Crystal record: Sb2AlP3 (P-6m2)

This crystal was derived from Sb2GaP3 (P-6m2; itself a randomly generated crystal) by replacing Ga by Al.

PBE: plane-wave DFT (VASP), gave the structure
MACE-MPA-0: machine-learned potential, relaxed for itself

Computing times, on virtual CPUs of a shared server
Method | k-points | One run
PBE (VASP) | 10×10×5 | 1.7 min on 1 CPU
TPSS (VASP) | 10×10×5 | 27 min on 1 CPU
MACE-MPA-0 | n/a | under 1 s on 1 CPU
One run is the wall time to compute the 6-atom cell from scratch, at fixed geometry with those k-points, plus any analysis of its bands, orbitals and charges, which differs between methods.

A machine-learned potential finds that this structure, once disturbed, distorts and gains at least 114 meV per atom. The density of states is a broadened average over interpolated bands, and can be 20% or more from the value at the Fermi level itself. The formation energy's elemental references include orthorhombic P.

Property | PBE | MACE-MPA-0
Formation energy (eV/atom) | 0.131 | 0.117
Volume per atom (Å³) | 25.45 | 25.55
Density of states at E_F (states/eV per atom) | 0.32 | n/a

It has no band gap in PBE.

At 0 K, MACE-MPA-0 finds it unstable against strain. In PBE it is unstable against its elements.

{"space_group": "P-6m2 (No. 187)", "abc_angstrom": [4.522, 4.522, 8.62], "angles": [90, 90, 120], "sites": [["P", "2i", 0.6667, 0.3333, 0.2065], ["P", "1d", 0.3333, 0.6667, 0.5], ["Al", "1f", 0.6667, 0.3333, 0.5], ["Sb", "2h", 0.3333, 0.6667, 0.1796]]}